Relaxed structures from a DFT study of a single Ir adatom on Ir(110)

They can include metastable forms and reference structures, such as a clean host or a free molecule. Learned potentials proposed many of the starting structures, and made any amorphous part.

A clean slab (Ir84, net moment 0.9 μB), relaxed in r2SCAN+rVV10 with the first 36 atoms held:
84
Lattice="10.8442 0 0 0 11.502 0 0 0 23.6" pbc="T T F"
Ir 0 0 2
Ir 2.711 0 2
Ir 5.422 0 2
Ir 8.133 0 2
Ir 0 3.834 2
Ir 2.711 3.834 2
Ir 5.422 3.834 2
Ir 8.133 3.834 2
Ir 0 7.668 2
Ir 2.711 7.668 2
Ir 5.422 7.668 2
Ir 8.133 7.668 2
Ir 1.355 1.917 3.356
Ir 4.067 1.917 3.356
Ir 6.778 1.917 3.356
Ir 9.489 1.917 3.356
Ir 1.355 5.751 3.356
Ir 4.067 5.751 3.356
Ir 6.778 5.751 3.356
Ir 9.489 5.751 3.356
Ir 1.355 9.585 3.356
Ir 4.067 9.585 3.356
Ir 6.778 9.585 3.356
Ir 9.489 9.585 3.356
Ir 0 0 4.711
Ir 2.711 0 4.711
Ir 5.422 0 4.711
Ir 8.133 0 4.711
Ir 0 3.834 4.711
Ir 2.711 3.834 4.711
Ir 5.422 3.834 4.711
Ir 8.133 3.834 4.711
Ir 0 7.668 4.711
Ir 2.711 7.668 4.711
Ir 5.422 7.668 4.711
Ir 8.133 7.668 4.711
Ir 1.355 1.917 6.052
Ir 4.067 1.917 6.052
Ir 6.778 1.917 6.052
Ir 9.489 1.917 6.052
Ir 1.355 5.751 6.052
Ir 4.067 5.751 6.052
Ir 6.778 5.751 6.052
Ir 9.489 5.751 6.052
Ir 1.355 9.585 6.052
Ir 4.067 9.585 6.052
Ir 6.778 9.585 6.052
Ir 9.489 9.585 6.052
Ir 0 0 7.362
Ir 2.711 0 7.362
Ir 5.422 0 7.362
Ir 8.133 0 7.362
Ir 0 3.834 7.362
Ir 2.711 3.834 7.362
Ir 5.422 3.834 7.362
Ir 8.133 3.834 7.362
Ir 0 7.668 7.362
Ir 2.711 7.668 7.362
Ir 5.422 7.668 7.362
Ir 8.133 7.668 7.362
Ir 1.355 1.917 8.802
Ir 4.067 1.917 8.802
Ir 6.778 1.917 8.802
Ir 9.489 1.917 8.802
Ir 1.355 5.751 8.802
Ir 4.067 5.751 8.802
Ir 6.778 5.751 8.802
Ir 9.489 5.751 8.802
Ir 1.355 9.585 8.802
Ir 4.067 9.585 8.802
Ir 6.778 9.585 8.802
Ir 9.489 9.585 8.802
Ir 0 0 9.979
Ir 2.711 0 9.979
Ir 5.422 0 9.979
Ir 8.133 0 9.979
Ir 0 3.834 9.979
Ir 2.711 3.834 9.979
Ir 5.422 3.834 9.979
Ir 8.133 3.834 9.979
Ir 0 7.668 9.979
Ir 2.711 7.668 9.979
Ir 5.422 7.668 9.979
Ir 8.133 7.668 9.979

A clean slab (Ir84), relaxed in PBEsol with the first 36 atoms held:
84
Lattice="10.834 0 0 0 11.4912 0 0 0 23.5778" pbc="T T F"
Ir 0 0 1.998
Ir 2.708 0 1.998
Ir 5.417 0 1.998
Ir 8.125 0 1.998
Ir 0 3.83 1.998
Ir 2.708 3.83 1.998
Ir 5.417 3.83 1.998
Ir 8.125 3.83 1.998
Ir 0 7.661 1.998
Ir 2.708 7.661 1.998
Ir 5.417 7.661 1.998
Ir 8.125 7.661 1.998
Ir 1.354 1.915 3.352
Ir 4.063 1.915 3.352
Ir 6.771 1.915 3.352
Ir 9.48 1.915 3.352
Ir 1.354 5.746 3.352
Ir 4.063 5.746 3.352
Ir 6.771 5.746 3.352
Ir 9.48 5.746 3.352
Ir 1.354 9.576 3.352
Ir 4.063 9.576 3.352
Ir 6.771 9.576 3.352
Ir 9.48 9.576 3.352
Ir 0 0 4.707
Ir 2.708 0 4.707
Ir 5.417 0 4.707
Ir 8.125 0 4.707
Ir 0 3.83 4.707
Ir 2.708 3.83 4.707
Ir 5.417 3.83 4.707
Ir 8.125 3.83 4.707
Ir 0 7.661 4.707
Ir 2.708 7.661 4.707
Ir 5.417 7.661 4.707
Ir 8.125 7.661 4.707
Ir 1.354 1.915 6.045
Ir 4.063 1.915 6.045
Ir 6.771 1.915 6.045
Ir 9.48 1.915 6.045
Ir 1.354 5.746 6.045
Ir 4.063 5.746 6.045
Ir 6.771 5.746 6.045
Ir 9.48 5.746 6.045
Ir 1.354 9.576 6.045
Ir 4.063 9.576 6.045
Ir 6.771 9.576 6.045
Ir 9.48 9.576 6.045
Ir 0 0 7.353
Ir 2.708 0 7.353
Ir 5.417 0 7.353
Ir 8.125 0 7.353
Ir 0 3.83 7.353
Ir 2.708 3.83 7.353
Ir 5.417 3.83 7.353
Ir 8.125 3.83 7.353
Ir 0 7.661 7.353
Ir 2.708 7.661 7.353
Ir 5.417 7.661 7.353
Ir 8.125 7.661 7.353
Ir 1.354 1.915 8.79
Ir 4.063 1.915 8.79
Ir 6.771 1.915 8.79
Ir 9.48 1.915 8.79
Ir 1.354 5.746 8.79
Ir 4.063 5.746 8.79
Ir 6.771 5.746 8.79
Ir 9.48 5.746 8.79
Ir 1.354 9.576 8.79
Ir 4.063 9.576 8.79
Ir 6.771 9.576 8.79
Ir 9.48 9.576 8.79
Ir 0 0 9.964
Ir 2.708 0 9.964
Ir 5.417 0 9.964
Ir 8.125 0 9.964
Ir 0 3.83 9.964
Ir 2.708 3.83 9.964
Ir 5.417 3.83 9.964
Ir 8.125 3.83 9.964
Ir 0 7.661 9.964
Ir 2.708 7.661 9.964
Ir 5.417 7.661 9.964
Ir 8.125 7.661 9.964

A clean slab (Ir84), relaxed in RPBE with the first 36 atoms held:
84
Lattice="10.9924 0 0 0 11.6592 0 0 0 23.9226" pbc="T T F"
Ir 0 0 2.027
Ir 2.748 0 2.027
Ir 5.496 0 2.027
Ir 8.244 0 2.027
Ir 0 3.886 2.027
Ir 2.748 3.886 2.027
Ir 5.496 3.886 2.027
Ir 8.244 3.886 2.027
Ir 0 7.773 2.027
Ir 2.748 7.773 2.027
Ir 5.496 7.773 2.027
Ir 8.244 7.773 2.027
Ir 1.374 1.943 3.401
Ir 4.122 1.943 3.401
Ir 6.87 1.943 3.401
Ir 9.618 1.943 3.401
Ir 1.374 5.83 3.401
Ir 4.122 5.83 3.401
Ir 6.87 5.83 3.401
Ir 9.618 5.83 3.401
Ir 1.374 9.716 3.401
Ir 4.122 9.716 3.401
Ir 6.87 9.716 3.401
Ir 9.618 9.716 3.401
Ir 0 0 4.775
Ir 2.748 0 4.775
Ir 5.496 0 4.775
Ir 8.244 0 4.775
Ir 0 3.886 4.775
Ir 2.748 3.886 4.775
Ir 5.496 3.886 4.775
Ir 8.244 3.886 4.775
Ir 0 7.773 4.775
Ir 2.748 7.773 4.775
Ir 5.496 7.773 4.775
Ir 8.244 7.773 4.775
Ir 1.374 1.943 6.133
Ir 4.122 1.943 6.133
Ir 6.87 1.943 6.133
Ir 9.618 1.943 6.133
Ir 1.374 5.83 6.133
Ir 4.122 5.83 6.133
Ir 6.87 5.83 6.133
Ir 9.618 5.83 6.133
Ir 1.374 9.716 6.133
Ir 4.122 9.716 6.133
Ir 6.87 9.716 6.133
Ir 9.618 9.716 6.133
Ir 0 0 7.457
Ir 2.748 0 7.457
Ir 5.496 0 7.457
Ir 8.244 0 7.457
Ir 0 3.886 7.457
Ir 2.748 3.886 7.457
Ir 5.496 3.886 7.457
Ir 8.244 3.886 7.457
Ir 0 7.773 7.457
Ir 2.748 7.773 7.457
Ir 5.496 7.773 7.457
Ir 8.244 7.773 7.457
Ir 1.374 1.943 8.926
Ir 4.122 1.943 8.926
Ir 6.87 1.943 8.926
Ir 9.618 1.943 8.926
Ir 1.374 5.83 8.926
Ir 4.122 5.83 8.926
Ir 6.87 5.83 8.926
Ir 9.618 5.83 8.926
Ir 1.374 9.716 8.926
Ir 4.122 9.716 8.926
Ir 6.87 9.716 8.926
Ir 9.618 9.716 8.926
Ir 0 0 10.107
Ir 2.748 0 10.107
Ir 5.496 0 10.107
Ir 8.244 0 10.107
Ir 0 3.886 10.107
Ir 2.748 3.886 10.107
Ir 5.496 3.886 10.107
Ir 8.244 3.886 10.107
Ir 0 7.773 10.107
Ir 2.748 7.773 10.107
Ir 5.496 7.773 10.107
Ir 8.244 7.773 10.107
